Relaxed structures: Mn2Bi3

Films of Mn2Bi3 were cut with (0001) or (10-11) faces. Each has the bulk's composition, and bare surfaces. The in-plane lattice was held at the bulk's, and all atoms relaxed.

Mn2Bi3 (R-3c), spin-polarized, relaxed in PBEsol:
{"group": "R-3c", "cell": {"a": 6.888, "c": 17.402}, "sites": [["Bi", "18e", 0, 0.3549, 0.75], ["Mn", "12c", 0, 0, 0.1733]]}

The (0001) surface of Mn2Bi3 (R-3c), 8.7 Å film, spin-polarized, relaxed in r2SCAN:
15
Lattice="7.208 0 0 -3.604 6.2423 0 0 0 21.469" pbc="T T F"
Mn 0 0 6.584
Bi 2.53 0.147 7.87
Bi 5.816 2.118 7.87
Bi 2.466 3.978 7.87
Mn 0 4.162 9.227
Mn 0 0 9.302
Bi 4.857 0.089 10.734
Bi 1.253 1.992 10.734
Bi 4.702 4.162 10.734
Mn 3.604 2.081 12.167
Mn 0 4.162 12.242
Bi -1.074 1.934 13.599
Bi 2.466 4.345 13.599
Bi -1.392 6.205 13.599
Mn 3.604 2.081 14.885

The (0001) surface of Mn2Bi3 (R-3c), 8.7 Å film, spin-polarized, relaxed in PBEsol:
15
Lattice="6.8882 0 0 -3.4441 5.9654 0 0 0 21.469" pbc="T T F"
Mn 0 0 6.701
Bi 2.482 0.098 7.866
Bi 5.562 2.101 7.866
Bi 2.288 3.767 7.866
Mn 0 0 9.231
Mn 0 3.977 9.334
Bi 4.666 0.127 10.734
Bi 1.221 1.861 10.734
Bi 4.445 3.977 10.734
Mn 0 3.977 12.135
Mn 3.444 1.988 12.238
Bi -0.962 1.891 13.603
Bi 2.288 4.187 13.603
Bi -1.326 5.853 13.603
Mn 3.444 1.988 14.768

The (10-11) surface of Mn2Bi3 (R-3c), 8.5 Å film, spin-polarized, relaxed in r2SCAN:
15
Lattice="7.2216 -0.0775 0 -3.5298 6.2846 0 0 0 20.281" pbc="T T F"
Bi 1.252 3.156 6.319
Bi 4.329 3.698 6.738
Mn 1.208 0.332 6.84
Mn 2.339 5.442 7.717
Bi 3.504 0.444 8.377
Bi -0.065 1.79 8.935
Mn 4.651 2.829 9.525
Bi 2.28 4.175 10.14
Mn 2.196 1.45 10.756
Bi -1.685 5.014 11.346
Bi 4.829 1.188 11.904
Mn 1.168 4.784 12.564
Mn -1.102 3.168 13.441
Bi 1.621 2.177 13.543
Bi 3.686 4.523 13.962

The (10-11) surface of Mn2Bi3 (R-3c), 8.5 Å film, spin-polarized, relaxed in PBEsol:
15
Lattice="7.033 0 0 -3.3732 6.0058 0 0 0 20.281" pbc="T T F"
Bi 1.354 3.205 6.592
Mn 1.123 0.495 6.94
Bi 4.632 3.72 7.092
Mn 2.498 5.332 7.783
Bi 3.477 0.562 8.204
Bi -0.075 1.552 9.196
Mn 4.548 2.636 9.677
Bi 2.245 4.072 10.14
Mn 2.272 1.358 10.604
Bi -1.429 4.741 11.085
Bi 4.6 1.193 12.077
Mn 1.036 4.511 12.498
Bi 1.302 1.85 13.189
Mn -1.15 3.168 13.341
Bi 3.448 4.381 13.689
